Relaxed structures from a DFT study of these cases:
- triethylaluminium adsorbed on a full inhibitor layer of (dimethylamino)trimethylsilane (bound by SiMe3(NMe2) → SiC5H14N* + ½ H2; 2.0 per nm²) on bare Mo(110)
- the reaction AlEt3 → AlEt2* + Et* (AlEt3 = triethylaluminium) at a full inhibitor layer of (dimethylamino)trimethylsilane (bound by SiMe3(NMe2) → SiC5H14N* + ½ H2; 2.0 per nm²) on bare Mo(110)
- triethylaluminium adsorbed on a full inhibitor layer of (dimethylamino)trimethylsilane (bound by SiMe3(NMe2) → SiC5H14N* + ½ H2; 2.0 per nm²), less one molecule per cell, on bare Mo(110)
- the reaction AlEt3 → AlEt2* + Et* (AlEt3 = triethylaluminium) at a full inhibitor layer of (dimethylamino)trimethylsilane (bound by SiMe3(NMe2) → SiC5H14N* + ½ H2; 2.0 per nm²), less one molecule per cell, on bare Mo(110)

They can include metastable forms and reference structures, such as a clean host or a free molecule. Learned potentials proposed many of the starting structures, and made any amorphous part.

A slab (AlC21H57Mo88N3Si3), relaxed in r2SCAN+rVV10 with the first 44 atoms held:
173
Lattice="12.9631 0 0 -6.1003 11.8623 0 0 0 30" pbc="T T F"
Mo 6.482 0 6
Mo 9.15 0.539 6
Mo 11.819 1.078 6
Mo 1.525 1.618 6
Mo 4.194 2.157 6
Mo 6.863 2.696 6
Mo 9.532 3.235 6
Mo -0.762 3.774 6
Mo 1.906 4.314 6
Mo 4.575 4.853 6
Mo 7.244 5.392 6
Mo -3.05 5.931 6
Mo -0.381 6.47 6
Mo 2.288 7.01 6
Mo 4.957 7.549 6
Mo 7.625 8.088 6
Mo -2.669 8.627 6
Mo 0 9.166 6
Mo 2.669 9.706 6
Mo 5.338 10.245 6
Mo -4.957 10.784 6
Mo -2.288 11.323 6
Mo 0 0 8.223
Mo 2.669 0.539 8.223
Mo 5.338 1.078 8.223
Mo 8.007 1.618 8.223
Mo 10.676 2.157 8.223
Mo 0.381 2.696 8.223
Mo 3.05 3.235 8.223
Mo 5.719 3.774 8.223
Mo 8.388 4.314 8.223
Mo -1.906 4.853 8.223
Mo 0.763 5.392 8.223
Mo 3.431 5.931 8.223
Mo 6.1 6.47 8.223
Mo 8.769 7.01 8.223
Mo -1.525 7.549 8.223
Mo 1.144 8.088 8.223
Mo 3.813 8.627 8.223
Mo 6.482 9.166 8.223
Mo -3.813 9.706 8.223
Mo -1.144 10.245 8.223
Mo 1.525 10.784 8.223
Mo 4.194 11.323 8.223
Mo 9.144 0.539 10.445
Mo 1.524 1.628 10.442
Mo 6.863 2.697 10.431
Mo 1.934 4.3 10.421
Mo 2.295 7.023 10.444
Mo -2.698 8.639 10.435
Mo -0.009 9.164 10.448
Mo -2.29 11.288 10.441
Mo 11.823 1.083 10.471
Mo 4.206 2.14 10.469
Mo 9.554 3.256 10.474
Mo -0.766 3.81 10.453
Mo 4.592 4.877 10.463
Mo 7.23 5.376 10.481
Mo -3.045 5.948 10.482
Mo -0.399 6.46 10.455
Mo 4.953 7.537 10.469
Mo 7.624 8.083 10.484
Mo 2.672 9.704 10.461
Mo 5.348 10.22 10.456
Mo -4.955 10.807 10.47
Mo 0.376 11.858 10.451
Mo 8.046 1.571 12.548
Mo 5.312 1.046 12.593
Mo 10.777 2.215 12.577
Mo 0.438 2.684 12.57
Mo 3.054 3.301 12.612
Mo 8.436 4.312 12.555
Mo 0.761 5.433 12.585
Mo 3.391 5.971 12.587
Mo 8.768 6.997 12.561
Mo -1.505 7.493 12.591
Mo 1.185 8.159 12.555
Mo 6.439 9.165 12.55
Mo -1.151 10.246 12.557
Mo 1.492 10.776 12.63
Mo 4.155 11.35 12.572
Mo 2.655 0.548 12.666
Mo 5.742 3.707 12.665
Mo 6.066 6.473 12.749
Mo -3.828 9.697 12.729
Mo 6.784 11.805 12.671
Mo 3.744 8.672 12.76
Mo -1.848 4.871 12.873
C 2.027 2.151 14.102
C 2.541 11.773 14.345
H 0.938 2.246 14.445
C -0.533 6.147 14.421
H 6.863 2.989 14.49
H 0.607 6.068 14.526
H 3.682 11.858 14.48
H -0.711 7.252 14.587
H 8.294 0.922 14.696
H 10.043 2.166 14.718
H 12.297 0.032 14.812
H 6.318 7.24 14.823
H 4.822 1.369 14.922
H 8.49 3.962 14.879
Al 4.75 4.924 14.886
Si -4.105 11.565 14.932
H 2.542 2.354 15.042
N -3.795 9.739 15.003
C 5.97 3.239 15.104
H 7.192 5.744 15.058
H -1.741 10.15 15.089
H -1.204 2.407 15.213
N 10.555 4.14 15.196
C 6.27 6.253 15.333
H -2.173 8.441 15.283
H 7.214 9.075 15.34
C 10.732 2.707 15.403
N 3.346 9.161 15.401
H 9.036 5.561 15.459
H 8.459 7.841 15.53
H 0.193 9.311 15.506
C -2.464 9.462 15.536
H 5.103 10.298 15.491
C -5.903 11.847 15.514
C 9.188 4.491 15.551
H 1.858 7.668 15.609
H 5.331 8.56 15.608
C 5.403 1.951 15.663
C 8.221 8.896 15.709
H 3.515 7.115 15.799
Si 2.313 10.584 15.769
H 6.429 3.81 15.927
Si -1.172 5.229 15.895
C 4.699 9.385 15.917
H 0.197 0.943 16.041
C 2.832 7.933 16.02
H 6.181 1.284 16.055
H 0.705 3.59 16.124
H 3.04 3.644 16.136
H 2.51 5.276 16.099
C 0.609 10.008 16.232
H 6.803 11.078 16.245
C 3.384 4.664 16.335
H -0.059 10.869 16.291
H 10.436 2.388 16.414
H 4.702 2.15 16.475
H 3.881 0.069 16.649
C 2.803 0.2 16.592
H 8.926 4.169 16.571
H -2.429 9.588 16.627
C 0.076 4.178 16.791
C 6.303 6.494 16.846
H -2.793 6.931 16.834
H 8.251 9.084 16.794
H 2.573 1.236 16.85
H 4.726 9.449 17.016
H 2.75 8.025 17.116
C -1.961 6.327 17.19
H 5.429 7.033 17.21
H 7.189 7.055 17.163
H 0.635 9.533 17.218
H 3.965 11.86 17.178
C 2.966 11.44 17.314
H 0.737 4.811 17.385
H 6.327 5.542 17.383
H -3.751 11.432 17.366
H -0.438 3.501 17.48
H 8.39 0.404 17.559
H -1.2 7.012 17.576
C 3.697 4.756 17.83
H -2.317 5.725 18.031
H 4.572 4.159 18.104
H 3.9 5.779 18.152
H 2.993 10.776 18.182
H 2.864 4.387 18.441

A slab (AlC21H57Mo88N3Si3), relaxed in r2SCAN+rVV10 with the first 44 atoms held:
173
Lattice="12.9631 0 0 -6.1003 11.8623 0 0 0 30" pbc="T T F"
Mo 6.482 0 6
Mo 9.15 0.539 6
Mo 11.819 1.078 6
Mo 1.525 1.618 6
Mo 4.194 2.157 6
Mo 6.863 2.696 6
Mo 9.532 3.235 6
Mo -0.762 3.774 6
Mo 1.906 4.314 6
Mo 4.575 4.853 6
Mo 7.244 5.392 6
Mo -3.05 5.931 6
Mo -0.381 6.47 6
Mo 2.288 7.01 6
Mo 4.957 7.549 6
Mo 7.625 8.088 6
Mo -2.669 8.627 6
Mo 0 9.166 6
Mo 2.669 9.706 6
Mo 5.338 10.245 6
Mo -4.957 10.784 6
Mo -2.288 11.323 6
Mo 0 0 8.223
Mo 2.669 0.539 8.223
Mo 5.338 1.078 8.223
Mo 8.007 1.618 8.223
Mo 10.676 2.157 8.223
Mo 0.381 2.696 8.223
Mo 3.05 3.235 8.223
Mo 5.719 3.774 8.223
Mo 8.388 4.314 8.223
Mo -1.906 4.853 8.223
Mo 0.763 5.392 8.223
Mo 3.431 5.931 8.223
Mo 6.1 6.47 8.223
Mo 8.769 7.01 8.223
Mo -1.525 7.549 8.223
Mo 1.144 8.088 8.223
Mo 3.813 8.627 8.223
Mo 6.482 9.166 8.223
Mo -3.813 9.706 8.223
Mo -1.144 10.245 8.223
Mo 1.525 10.784 8.223
Mo 4.194 11.323 8.223
Mo 6.865 2.706 10.436
Mo 1.923 4.302 10.427
Mo 2.275 7.015 10.427
Mo 4.955 7.539 10.448
Mo -2.692 8.643 10.429
Mo 5.363 10.236 10.446
Mo -2.289 11.291 10.439
Mo 9.142 0.53 10.455
Mo 11.822 1.078 10.471
Mo 1.514 1.629 10.456
Mo 4.203 2.145 10.475
Mo 9.549 3.251 10.474
Mo -0.777 3.807 10.451
Mo 4.593 4.878 10.454
Mo 7.232 5.372 10.483
Mo -3.053 5.945 10.49
Mo -0.405 6.459 10.46
Mo 7.625 8.079 10.481
Mo -0.006 9.166 10.458
Mo 2.674 9.705 10.459
Mo -4.945 10.807 10.478
Mo 0.378 11.861 10.462
Mo 10.773 2.195 12.55
Mo 6.447 9.163 12.549
Mo 5.324 1.034 12.575
Mo 8.038 1.555 12.565
Mo 0.431 2.711 12.579
Mo 3.089 3.339 12.611
Mo 8.424 4.305 12.581
Mo 0.742 5.43 12.602
Mo 3.371 5.978 12.551
Mo 8.761 6.996 12.566
Mo -1.507 7.508 12.592
Mo 1.193 8.155 12.566
Mo 3.796 8.628 12.592
Mo -1.149 10.256 12.563
Mo 4.142 11.316 12.615
Mo 2.66 0.554 12.688
Mo 5.743 3.733 12.7
Mo -3.828 9.693 12.719
Mo 1.516 10.759 12.697
Mo 6.782 11.81 12.688
Mo 6.067 6.463 12.762
Mo -1.851 4.874 12.86
C 1.96 2.148 14.068
C -0.601 6.193 14.428
C 2.519 11.81 14.413
H 2.853 2.715 14.494
H 8.379 1.059 14.564
H 6.673 2.95 14.564
H 0.527 6.104 14.577
H -0.773 7.305 14.577
H 3.653 11.775 14.575
H 10.298 2.036 14.706
H 8.559 3.549 14.738
H 6.41 7.276 14.677
H 6.037 11.756 14.696
H 1.302 2.142 14.943
Al 4.637 4.996 14.857
Si -4.211 11.547 14.899
N -3.926 9.725 14.988
N 10.543 4.098 15.109
H 4.826 1.484 15.154
H -1.006 2.539 15.182
C 5.875 3.386 15.203
H 8.799 5.276 15.176
H -1.878 10.1 15.175
C 5.733 6.669 15.329
H 7.045 9.102 15.257
C 10.9 2.704 15.36
C 9.12 4.258 15.384
H 2.785 8.035 15.403
H -2.339 8.404 15.352
C -6.045 11.791 15.389
H 4.91 7.357 15.532
H 8.268 7.844 15.466
C 8.044 8.9 15.648
C -2.627 9.428 15.589
H 4.866 9.644 15.708
H 0.082 9.764 15.652
H -0.025 0.876 15.924
C 5.169 2.227 15.89
H 6.459 3.966 15.929
Si -1.329 5.301 15.876
H -0.387 11.439 15.879
H 2.492 5.732 16.018
H 2.653 4.015 16.065
H 6.699 11.001 16.107
Si 2.033 11.15 16.14
H 0.597 3.766 16.292
C 3.208 4.938 16.262
C 0.258 10.65 16.264
H 10.643 2.387 16.38
H 4.276 2.539 16.433
H 8.856 3.986 16.417
C 2.521 8.416 16.409
H 7.481 5.975 16.459
H 1.439 8.328 16.514
C 2.626 0.227 16.571
H 5.816 1.706 16.604
C 6.491 6.392 16.634
N 2.959 9.776 16.63
H 3.705 0.117 16.655
H -3.19 6.829 16.653
H 8.044 9.072 16.737
H -2.65 9.558 16.68
C 4.398 9.88 16.679
H 2.379 1.269 16.779
C -0.075 4.378 16.894
H 8.086 1.628 17.007
H 4.698 10.893 16.955
C -2.322 6.328 17.078
H 2.985 7.753 17.147
H 6.624 7.304 17.227
H 5.962 5.684 17.274
H -0.023 10.436 17.3
C 8.481 0.672 17.363
H 0.548 5.093 17.436
H 4.81 9.191 17.428
H -3.935 11.479 17.356
H 9.55 0.806 17.546
H -1.68 7.096 17.519
H -0.568 3.74 17.633
C 3.554 4.992 17.752
H -2.671 5.687 17.893
H 4.291 4.231 18.031
H 3.973 5.958 18.043
H 8.011 0.448 18.323
H 2.676 4.824 18.388

A slab (C15H42Mo88N3Si3), relaxed in r2SCAN+rVV10 with the first 44 atoms held:
151
Lattice="12.9631 0 0 -6.1003 11.8623 0 0 0 25" pbc="T T F"
Mo 6.482 0 6
Mo 9.15 0.539 6
Mo 11.819 1.078 6
Mo 1.525 1.618 6
Mo 4.194 2.157 6
Mo 6.863 2.696 6
Mo 9.532 3.235 6
Mo -0.762 3.774 6
Mo 1.906 4.314 6
Mo 4.575 4.853 6
Mo 7.244 5.392 6
Mo -3.05 5.931 6
Mo -0.381 6.47 6
Mo 2.288 7.01 6
Mo 4.957 7.549 6
Mo 7.625 8.088 6
Mo -2.669 8.627 6
Mo 0 9.166 6
Mo 2.669 9.706 6
Mo 5.338 10.245 6
Mo -4.957 10.784 6
Mo -2.288 11.323 6
Mo 0 0 8.223
Mo 2.669 0.539 8.223
Mo 5.338 1.078 8.223
Mo 8.007 1.618 8.223
Mo 10.676 2.157 8.223
Mo 0.381 2.696 8.223
Mo 3.05 3.235 8.223
Mo 5.719 3.774 8.223
Mo 8.388 4.314 8.223
Mo -1.906 4.853 8.223
Mo 0.763 5.392 8.223
Mo 3.431 5.931 8.223
Mo 6.1 6.47 8.223
Mo 8.769 7.01 8.223
Mo -1.525 7.549 8.223
Mo 1.144 8.088 8.223
Mo 3.813 8.627 8.223
Mo 6.482 9.166 8.223
Mo -3.813 9.706 8.223
Mo -1.144 10.245 8.223
Mo 1.525 10.784 8.223
Mo 4.194 11.323 8.223
Mo 9.144 0.533 10.449
Mo 6.854 2.708 10.435
Mo 1.923 4.302 10.436
Mo 4.577 4.861 10.447
Mo 4.954 7.541 10.441
Mo -2.686 8.645 10.431
Mo 5.36 10.237 10.444
Mo -2.288 11.29 10.449
Mo 6.479 0.006 10.466
Mo 11.82 1.079 10.469
Mo 1.512 1.626 10.469
Mo 4.191 2.13 10.475
Mo 9.547 3.247 10.48
Mo -0.778 3.806 10.459
Mo 7.247 5.382 10.453
Mo -3.047 5.942 10.49
Mo -0.398 6.462 10.461
Mo 2.286 7.005 10.453
Mo 7.64 8.095 10.468
Mo 0.002 9.164 10.456
Mo 2.665 9.707 10.459
Mo -4.947 10.806 10.488
Mo 5.336 1.077 12.59
Mo 8.025 1.579 12.606
Mo 10.758 2.207 12.563
Mo 0.429 2.702 12.589
Mo 3.097 3.315 12.616
Mo 5.729 3.765 12.587
Mo 8.378 4.295 12.586
Mo 0.748 5.434 12.597
Mo 3.428 5.938 12.602
Mo 6.088 6.443 12.579
Mo 8.754 6.989 12.559
Mo -1.511 7.52 12.584
Mo 1.195 8.161 12.601
Mo 3.814 8.607 12.587
Mo 6.447 9.128 12.561
Mo -1.154 10.266 12.566
Mo 4.142 11.333 12.599
Mo 2.654 0.514 12.722
Mo -3.828 9.689 12.747
Mo 1.508 10.77 12.673
Mo 6.771 11.812 12.67
Mo -1.865 4.878 12.866
C 1.992 2.143 14.078
C -0.644 6.21 14.395
C 2.518 11.805 14.392
H 2.86 2.725 14.547
H 0.496 6.163 14.513
H 3.654 11.754 14.547
H 8.381 1.049 14.588
H -0.861 7.312 14.567
H 6.005 11.837 14.711
H 10.155 2.1 14.751
H 1.295 2.093 14.919
H 1.556 8.063 14.927
Si -4.298 11.397 14.904
H 8.465 3.753 14.959
H 6.731 9.096 15.026
N -4.153 9.549 15.007
H -1.098 2.495 15.143
N 10.535 4.126 15.184
H 7.803 7.724 15.338
H 3.975 8.613 15.256
C 10.828 2.711 15.389
H 8.877 5.421 15.428
H -2.088 9.673 15.431
C 6.858 11.771 15.432
H -2.77 8.05 15.482
C 7.666 8.797 15.521
C 9.142 4.376 15.576
H -0.409 11.043 15.598
C -2.961 9.095 15.734
H 0.899 3.928 15.784
Si -1.205 5.244 15.868
H 0.001 0.859 15.972
C 1.375 8.433 15.968
H 0.353 8.809 16.023
H 6.543 10.999 16.137
Si 2.009 11.128 16.091
C 3.687 8.947 16.275
N 2.329 9.441 16.329
H 6.138 0.69 16.363
H 10.623 2.382 16.417
C 0.209 11.472 16.39
H -2.328 11.817 16.439
C 2.696 0.102 16.479
H 2.517 1.168 16.63
H 8.958 4.094 16.623
C 0.247 4.309 16.572
H 1.471 7.549 16.614
H 7.538 8.957 16.604
H 4.396 9.719 16.579
H -3.1 9.191 16.82
H 3.812 8.08 16.936
H -2.955 6.61 17.097
H 10.203 0.113 17.196
H -0.045 3.486 17.228
H 0.839 5.009 17.171
C -1.971 6.188 17.292
C 9.127 0.174 17.381
H 8.855 1.232 17.393
H -0.127 11.094 17.36
H -3.797 11.432 17.353
H -1.309 7.006 17.589
H -2.061 5.514 18.15
H 2.831 11.629 18.375

A slab (AlC21H57Mo88N3Si3), relaxed in r2SCAN+rVV10 with the first 44 atoms held:
173
Lattice="12.9631 0 0 -6.1003 11.8623 0 0 0 30" pbc="T T F"
Mo 6.482 0 6
Mo 9.15 0.539 6
Mo 11.819 1.078 6
Mo 1.525 1.618 6
Mo 4.194 2.157 6
Mo 6.863 2.696 6
Mo 9.532 3.235 6
Mo -0.762 3.774 6
Mo 1.906 4.314 6
Mo 4.575 4.853 6
Mo 7.244 5.392 6
Mo -3.05 5.931 6
Mo -0.381 6.47 6
Mo 2.288 7.01 6
Mo 4.957 7.549 6
Mo 7.625 8.088 6
Mo -2.669 8.627 6
Mo 0 9.166 6
Mo 2.669 9.706 6
Mo 5.338 10.245 6
Mo -4.957 10.784 6
Mo -2.288 11.323 6
Mo 0 0 8.223
Mo 2.669 0.539 8.223
Mo 5.338 1.078 8.223
Mo 8.007 1.618 8.223
Mo 10.676 2.157 8.223
Mo 0.381 2.696 8.223
Mo 3.05 3.235 8.223
Mo 5.719 3.774 8.223
Mo 8.388 4.314 8.223
Mo -1.906 4.853 8.223
Mo 0.763 5.392 8.223
Mo 3.431 5.931 8.223
Mo 6.1 6.47 8.223
Mo 8.769 7.01 8.223
Mo -1.525 7.549 8.223
Mo 1.144 8.088 8.223
Mo 3.813 8.627 8.223
Mo 6.482 9.166 8.223
Mo -3.813 9.706 8.223
Mo -1.144 10.245 8.223
Mo 1.525 10.784 8.223
Mo 4.194 11.323 8.223
Mo 9.154 0.527 10.44
Mo 1.522 1.628 10.45
Mo 6.866 2.684 10.437
Mo 1.924 4.297 10.422
Mo 4.58 4.865 10.439
Mo 2.29 7.022 10.439
Mo -2.688 8.643 10.432
Mo 6.475 0.004 10.453
Mo 11.818 1.078 10.467
Mo 4.199 2.143 10.48
Mo 9.558 3.257 10.465
Mo -0.769 3.803 10.46
Mo 7.244 5.387 10.468
Mo -3.039 5.954 10.473
Mo -0.395 6.458 10.454
Mo 4.962 7.539 10.462
Mo 7.631 8.098 10.479
Mo -0.004 9.172 10.452
Mo 2.669 9.703 10.463
Mo 5.34 10.217 10.475
Mo -4.958 10.804 10.474
Mo -2.286 11.296 10.45
Mo 7.979 1.672 12.537
Mo 1.201 8.15 12.549
Mo -1.124 10.234 12.546
Mo 10.715 2.188 12.569
Mo 0.419 2.671 12.561
Mo 3.048 3.291 12.643
Mo 5.717 3.742 12.634
Mo 8.455 4.398 12.558
Mo 0.766 5.43 12.59
Mo 3.416 5.962 12.577
Mo 8.773 7.02 12.572
Mo -1.491 7.487 12.593
Mo 6.455 9.153 12.566
Mo 4.135 11.356 12.581
Mo 2.637 0.54 12.673
Mo 5.341 1.058 12.691
Mo 6.11 6.453 12.666
Mo -3.806 9.695 12.746
Mo 1.551 10.761 12.652
Mo 6.78 11.796 12.672
Mo 3.765 8.581 12.786
Mo -1.848 4.86 12.856
C 1.973 2.136 14.1
C 6.434 2.15 14.312
H 0.875 2.228 14.43
C -0.569 6.129 14.417
H 0.571 6.061 14.533
C 2.676 11.424 14.521
H 7.518 2.1 14.588
H 6.177 3.238 14.563
H -0.76 7.229 14.589
H 3.806 11.539 14.614
H 4.85 0.608 14.668
H 10.053 2.087 14.727
H 8.475 3.904 14.789
H 6.165 11.841 14.806
H 8.448 0.521 14.944
Al 4.705 5.13 14.882
Si -4.134 11.534 14.938
N -3.771 9.715 15.031
H 2.465 2.345 15.05
H -1.714 10.163 15.127
C 5.622 1.25 15.212
H -1.209 2.368 15.242
N 10.538 4.09 15.167
H 6.992 6.393 15.166
H 5.258 9.924 15.245
H -2.125 8.456 15.336
H 7.263 8.966 15.338
C 10.723 2.662 15.409
H 8.99 5.504 15.378
H 5.508 8.185 15.441
N 3.513 8.763 15.352
H 0.31 8.947 15.372
C 9.159 4.437 15.479
C -5.941 11.785 15.516
H 2.175 7.137 15.645
H 8.548 7.797 15.584
C -2.436 9.474 15.576
H 6.251 0.535 15.744
C 8.263 8.845 15.737
C 6.361 5.792 15.843
C 4.899 9.032 15.754
Si 2.459 10.137 15.826
H 5.015 1.813 15.921
H 2.51 4.454 15.907
H 6.871 4.822 15.857
Si -1.216 5.2 15.88
H 0.145 0.871 16.061
H 3.652 3.172 16.097
H 0.635 3.53 16.142
H 3.865 6.822 16.067
C 3.071 7.568 16.089
C 0.749 9.5 16.204
H 6.761 10.998 16.226
C 3.526 4.248 16.253
H 10.413 2.365 16.423
H 0.09 10.343 16.422
H 8.87 4.116 16.492
C 2.763 0.217 16.594
H 3.84 0.089 16.673
H -2.415 9.607 16.667
H 2.529 1.258 16.826
C 0.05 4.183 16.789
H -2.858 6.886 16.812
H 8.259 9.05 16.82
H 5.005 9.165 16.841
H 0.766 8.865 17.094
C -2.032 6.276 17.175
H 2.894 7.79 17.153
H 0.751 4.844 17.305
C 6.432 6.352 17.267
H 5.824 7.245 17.418
H 4.047 11.337 17.361
H -3.794 11.467 17.381
H 7.459 6.618 17.547
C 3.071 10.855 17.458
H -0.442 3.571 17.55
H -1.281 6.955 17.59
C 3.643 4.512 17.754
H 2.359 11.621 17.78
H 3.61 5.575 18.005
H 6.087 5.616 17.993
H -2.407 5.658 17.996
H 4.581 4.123 18.155
H 2.836 4.024 18.314
H 3.134 10.118 18.263

A slab (AlC21H57Mo88N3Si3), relaxed in r2SCAN+rVV10 with the first 44 atoms held:
173
Lattice="12.9631 0 0 -6.1003 11.8623 0 0 0 30" pbc="T T F"
Mo 6.482 0 6
Mo 9.15 0.539 6
Mo 11.819 1.078 6
Mo 1.525 1.618 6
Mo 4.194 2.157 6
Mo 6.863 2.696 6
Mo 9.532 3.235 6
Mo -0.762 3.774 6
Mo 1.906 4.314 6
Mo 4.575 4.853 6
Mo 7.244 5.392 6
Mo -3.05 5.931 6
Mo -0.381 6.47 6
Mo 2.288 7.01 6
Mo 4.957 7.549 6
Mo 7.625 8.088 6
Mo -2.669 8.627 6
Mo 0 9.166 6
Mo 2.669 9.706 6
Mo 5.338 10.245 6
Mo -4.957 10.784 6
Mo -2.288 11.323 6
Mo 0 0 8.223
Mo 2.669 0.539 8.223
Mo 5.338 1.078 8.223
Mo 8.007 1.618 8.223
Mo 10.676 2.157 8.223
Mo 0.381 2.696 8.223
Mo 3.05 3.235 8.223
Mo 5.719 3.774 8.223
Mo 8.388 4.314 8.223
Mo -1.906 4.853 8.223
Mo 0.763 5.392 8.223
Mo 3.431 5.931 8.223
Mo 6.1 6.47 8.223
Mo 8.769 7.01 8.223
Mo -1.525 7.549 8.223
Mo 1.144 8.088 8.223
Mo 3.813 8.627 8.223
Mo 6.482 9.166 8.223
Mo -3.813 9.706 8.223
Mo -1.144 10.245 8.223
Mo 1.525 10.784 8.223
Mo 4.194 11.323 8.223
Mo 9.163 0.548 10.426
Mo 6.866 2.688 10.438
Mo 1.923 4.295 10.42
Mo 4.596 4.884 10.44
Mo 2.274 7.03 10.418
Mo 4.957 7.54 10.45
Mo -2.694 8.64 10.428
Mo 6.483 0.005 10.454
Mo 11.813 1.078 10.473
Mo 1.521 1.632 10.458
Mo 4.204 2.147 10.484
Mo 9.553 3.247 10.476
Mo -0.778 3.793 10.463
Mo 7.242 5.377 10.475
Mo -3.05 5.948 10.482
Mo -0.4 6.458 10.457
Mo 7.619 8.085 10.495
Mo -0.015 9.162 10.451
Mo 2.668 9.708 10.453
Mo 5.34 10.234 10.478
Mo -4.951 10.804 10.467
Mo -2.282 11.299 10.45
Mo 3.369 5.995 12.521
Mo -1.145 10.229 12.548
Mo 1.501 10.794 12.547
Mo 7.983 1.636 12.566
Mo 10.705 2.123 12.581
Mo 0.428 2.691 12.575
Mo 3.077 3.344 12.639
Mo 8.455 4.373 12.573
Mo 0.745 5.427 12.592
Mo 8.775 6.997 12.585
Mo -1.516 7.479 12.592
Mo 1.197 8.168 12.571
Mo 6.478 9.165 12.559
Mo 4.193 11.265 12.611
Mo 2.649 0.556 12.686
Mo 5.341 1.075 12.699
Mo 5.739 3.75 12.659
Mo 3.773 8.65 12.704
Mo -3.783 9.685 12.74
Mo 6.843 11.819 12.672
Mo -1.849 4.838 12.843
Mo 6.091 6.435 12.788
C 1.952 2.141 14.085
C 6.445 2.129 14.341
C -0.612 6.135 14.393
H 0.522 6.08 14.527
H 4.758 0.658 14.606
H 7.514 1.925 14.629
H 2.821 2.693 14.561
H 6.281 3.234 14.599
H -0.816 7.233 14.579
C 4.259 9.768 14.627
H 12.274 0.022 14.713
Al 4.494 5.16 14.745
H 6.64 7.096 14.715
H 4.35 10.899 14.661
H 10.089 1.997 14.751
H 8.487 3.782 14.787
H 1.232 2.116 14.908
H 0.972 8.947 14.933
H 5.261 9.441 14.948
Si -4.125 11.537 14.934
N -3.714 9.736 15.037
N 10.553 4.035 15.126
C 5.51 1.304 15.191
H -1.152 2.344 15.166
H -1.643 10.192 15.167
H 8.969 5.407 15.345
C 10.78 2.613 15.378
C 5.897 6.555 15.357
H 1.877 7.493 15.45
H -2.065 8.488 15.396
H 7.315 8.981 15.354
C -5.957 11.745 15.443
C 9.168 4.346 15.456
H 8.609 7.799 15.502
H 2.024 11.769 15.549
C -2.38 9.51 15.608
H 5.241 7.354 15.717
C 8.33 8.837 15.719
H 6.034 0.582 15.819
H 4.852 1.932 15.793
Si -1.217 5.167 15.845
C 1.564 8.495 15.752
H 0.879 3.85 15.923
H 0.094 0.777 16.071
Si 3.058 9.576 16.073
H 6.69 10.906 16.062
H 3.124 3.648 16.343
H 6.933 4.891 16.345
H 10.535 2.33 16.413
H 8.911 4.029 16.477
C 3.885 4.418 16.508
C 6.652 5.929 16.534
C 2.417 11.302 16.46
C 2.728 0.278 16.585
H 0.885 8.418 16.607
H 3.8 0.135 16.697
H 2.514 1.337 16.745
C 0.149 4.198 16.656
H -2.385 9.663 16.697
H 9.326 0.08 16.828
H 7.564 6.471 16.803
H -2.883 6.796 16.817
H -4.612 8.985 16.811
H 5.843 9.312 16.95
H 4.726 3.9 16.99
H 2.476 6.001 17.02
H -0.221 3.34 17.223
C -2.052 6.187 17.171
H 1.625 11.288 17.215
H 0.675 4.848 17.357
H 6.02 5.92 17.422
H -3.862 11.581 17.391
C 3.328 5.478 17.461
N 3.858 8.899 17.47
H -1.311 6.862 17.609
H 4.059 6.257 17.685
C 5.212 9.254 17.834
H -2.425 5.545 17.975
H 2.993 5.052 18.415
H 2.055 8.337 18.403
H 5.282 10.216 18.371
H 5.64 8.484 18.488
C 3.056 8.679 18.662
H 3.515 7.906 19.289
H 2.959 9.588 19.278
